Relaxed structures from a DFT study of these cases:
- the reaction N-H* + Si(nPr)(OMe)3 → N-Si(nPr)(OMe)2* + MeOH (Si(nPr)(OMe)3 = trimethoxy(propyl)silane) on β-Si3N4(0001) with 6.0 OH and 6.0 NH per nm²
- the reaction O-H* + Si(nPr)(OMe)3 → O-Si(nPr)(OMe)2* + MeOH (Si(nPr)(OMe)3 = trimethoxy(propyl)silane) on β-Si3N4(0001) with 6.0 OH and 6.0 NH per nm²
- trimethoxy(propyl)silane adsorbed on β-Si3N4(0001) with 6.0 OH and 6.0 NH per nm²

They can include metastable forms and reference structures, such as a clean host or a free molecule. Learned potentials proposed many of the starting structures, and made any amorphous part.

A slab (C6H52N60O12Si46), relaxed in r2SCAN+rVV10 with the first 60 atoms held:
176
Lattice="13.1581 0 0 -6.5791 11.3953 0 0 0 30" pbc="T T F"
H 10.907 0.976 6
H 6.859 1.361 6
H 1.971 1.461 6
H 4.328 4.775 6
H 0.28 5.159 6
H 8.55 5.26 6
H -2.251 8.573 6
H 6.859 8.958 6
H 1.971 9.058 6
H 4.546 1.866 6.36
H -0.657 2.727 6.36
H 9.269 3.005 6.359
H -2.033 5.664 6.36
H 5.922 6.525 6.36
H 2.689 6.803 6.359
H 4.546 9.463 6.36
H -0.657 10.323 6.36
H -3.89 10.602 6.359
N 8.772 0 7.197
Si 10.487 0.212 7.197
Si 7.731 1.379 7.197
Si 1.52 2.207 7.197
N -0.203 2.392 7.197
N 4.609 2.426 7.197
N 8.752 2.779 7.197
N 2.193 3.798 7.197
Si 3.908 4.011 7.197
Si 1.152 5.177 7.197
Si 8.099 6.006 7.197
N -1.97 6.225 7.197
N 6.376 6.191 7.197
N 2.173 6.577 7.197
N -4.386 7.597 7.197
Si -2.672 7.809 7.197
Si 7.731 8.975 7.197
Si 1.52 9.804 7.197
N -0.203 9.989 7.197
N 4.609 10.023 7.197
N -4.406 10.375 7.197
N 4.386 0 8.649
N 10.985 1.02 8.649
N 1.97 1.372 8.649
N 6.783 1.406 8.649
Si 5.059 1.591 8.649
Si -1.152 2.42 8.649
Si 9.251 3.586 8.649
N -2.193 3.799 8.649
N 4.406 4.818 8.649
N 0.203 5.205 8.649
N 8.549 5.171 8.649
Si -1.52 5.389 8.649
Si 5.427 6.218 8.649
Si 2.672 7.384 8.649
N 4.386 7.597 8.649
N -2.173 8.617 8.649
N 1.97 8.969 8.649
N 6.782 9.003 8.649
Si 5.059 9.188 8.649
Si -1.152 10.017 8.649
Si -3.908 11.183 8.649
N 8.769 -0.001 10.121
Si 10.49 0.199 10.096
Si 7.738 1.39 10.098
Si 1.507 2.211 10.1
N -0.22 2.395 10.103
N 4.61 2.408 10.098
N 8.765 2.79 10.099
N 2.193 3.801 10.116
Si 3.913 3.998 10.096
Si 1.162 5.192 10.097
Si 8.086 6.007 10.097
N -1.966 6.205 10.1
N 6.361 6.193 10.097
N 2.187 6.592 10.102
N -4.381 7.593 10.114
Si -2.664 7.794 10.097
Si 7.741 8.982 10.097
Si 1.502 9.805 10.1
N -0.224 9.998 10.102
N 4.616 10.01 10.098
N -4.398 10.389 10.102
N 10.975 1.009 11.543
N 6.792 1.429 11.549
N 4.418 4.798 11.544
N 0.219 5.231 11.548
N 8.523 5.168 11.547
N -2.159 8.59 11.549
N 6.799 8.989 11.54
N 1.951 1.384 11.554
Si 5.069 1.585 11.562
Si -1.163 2.4 11.567
Si 9.247 3.6 11.562
Si -1.501 5.385 11.562
Si 5.416 6.209 11.558
Si 2.67 7.41 11.564
N 1.938 8.974 11.553
Si 5.085 9.19 11.562
Si -1.169 10.005 11.566
Si -3.931 11.197 11.575
N -2.189 3.796 11.669
N 4.388 7.601 11.661
N -2.204 11.393 11.675
N 4.573 10.074 12.93
Si 10.459 0.225 13.006
Si 7.721 1.364 13.016
Si 1.543 2.219 13.021
N -0.164 2.399 12.982
N 4.567 2.45 12.968
N 8.754 2.736 12.972
Si 3.888 4.028 13.007
Si 1.154 5.167 13.01
Si 8.115 6.011 13.011
N -2.01 6.24 12.97
N 6.41 6.21 12.969
N 2.181 6.542 12.973
Si -2.692 7.819 13.011
Si 7.714 8.943 13.016
Si 1.542 9.815 13.023
N -0.168 10.017 12.972
N -4.453 10.33 12.961
N 2.192 3.811 13.123
N 8.775 7.587 13.125
N 8.76 0.008 13.155
H 4.079 1.835 13.619
H 9.531 2.628 13.624
H -0.474 3.111 13.644
H -2.49 5.618 13.621
H 2.956 6.442 13.628
H 6.108 6.931 13.626
H -0.47 10.74 13.625
H 4.398 9.473 13.726
H -3.78 10.361 13.722
H 11.835 1.373 14.247
H 5.992 1.972 14.194
H 8.457 4.227 14.222
H 5.267 5.213 14.208
H -0.572 5.758 14.207
H 1.871 8.035 14.241
H -1.306 8.995 14.211
O 10.905 1.1 14.316
O 6.727 1.343 14.316
O 2.145 1.499 14.349
O 4.355 4.892 14.313
O 0.169 5.136 14.315
O 8.631 5.179 14.321
O -2.215 8.666 14.325
O 6.72 8.795 14.296
O 2.037 8.987 14.341
H 1.873 0.63 14.684
H 6.495 9.566 14.855
H -2.486 11.281 15.594
H 4.24 10.085 15.993
O -4.427 10.796 16.047
H -0.227 1.792 16.089
O 6.222 10.613 16.188
H 0.146 3.482 16.428
C -3.058 10.912 16.447
H -4.623 8.026 16.591
H -2.666 9.937 16.737
C 4.903 10.511 16.745
C -0.036 2.51 16.889
H 11.112 0.107 17.006
H 6.847 7.687 17.013
H 2.05 2.077 17.115
Si -5.615 10.665 17.18
H 3.635 0.227 17.27
C 7.812 8.008 17.411
H -0.946 2.582 17.49
H 4.903 9.865 17.627
C 1.15 2.07 17.737
O 7.699 9.292 18.034
H 8.143 7.301 18.17
C 0.961 0.683 18.374
H 1.321 2.806 18.528
H 0.028 0.658 18.951
H 1.753 0.484 19.105
